Relaxed surfaces of Nb6C8Hf4Sn4Mg (P2/m)

Miller indices refer to the conventional cell with roughly a = 5.6 Å, b = 3.2 Å, c = 19.9 Å, beta = 90.2°. A slab's termination, or an adsorbate's site, needn't be the most stable one. Unless it was free, the lattice is the bulk crystal's, which may come from another functional.

A (001) slab (8 C, 4 Hf, 1 Mg, 6 Nb and 4 Sn atoms), relaxed in r2SCAN with the first 14 atoms held:
23
Lattice="3.2312 0 0 0 5.5936 0 0 0 32.4462" pbc="T T F"
Hf 1.616 0.933 12.304
Hf 0 3.728 12.293
C 1.616 2.8 13.491
C 0 5.592 13.495
Nb 0 1.867 14.817
Nb 1.616 4.659 14.813
C 1.616 0.931 16.109
C 0 3.731 16.11
Nb 0 0 17.371
Nb 1.616 2.797 17.371
C 0 1.863 18.633
C 1.616 4.663 18.633
Nb 1.616 0.935 19.929
Nb 0 3.726 19.926
Mg 0 0.155 7.46
Sn 0 1.912 9.799
Sn 1.616 4.667 9.823
C 0 0 21.243
C 1.616 2.795 21.244
Hf 0 1.864 22.44
Hf 1.616 4.662 22.436
Sn 0 3.729 25.048
Sn 1.616 0.928 25.058

A (001) slab (16 C, 8 Hf, 2 Mg, 12 Nb and 8 Sn atoms), relaxed in r2SCAN:
46
Lattice="3.2312 0 0 0 11.1871 0 0 0 34.7427" pbc="T T F"
Mg 0 0.161 7.514
Sn 1.616 4.672 9.708
Sn 0 7.429 9.676
Sn 0 1.952 9.796
Sn 1.616 10.222 9.828
Hf 1.616 0.94 12.299
Hf 0 3.738 12.315
Hf 1.616 6.518 12.297
Hf 0 9.309 12.297
C 1.616 2.797 13.501
C 0 5.597 13.503
C 1.616 8.388 13.496
C 0 11.184 13.489
Nb 0 1.86 14.816
Nb 1.616 4.662 14.82
Nb 0 7.456 14.812
Nb 1.616 10.252 14.808
C 1.616 0.93 16.11
C 0 3.728 16.112
C 1.616 6.526 16.111
C 0 9.323 16.11
Nb 0 0.001 17.368
Nb 1.616 2.797 17.371
Nb 0 5.593 17.374
Nb 1.616 8.39 17.371
C 0 1.865 18.631
C 1.616 4.663 18.633
C 0 7.457 18.633
C 1.616 10.255 18.631
Nb 1.616 0.931 19.922
Nb 0 3.733 19.927
Nb 1.616 6.528 19.934
Nb 0 9.325 19.931
C 1.616 2.797 21.241
C 1.616 8.393 21.247
C 0 11.183 21.24
C 0 5.597 21.253
Hf 0 1.856 22.428
Hf 1.616 4.653 22.443
Hf 0 7.471 22.445
Hf 1.616 10.263 22.446
Sn 0 3.642 24.947
Sn 1.616 6.558 24.915
Sn 1.616 0.922 25.035
Sn 0 9.352 25.067
Mg 0 5.433 27.229
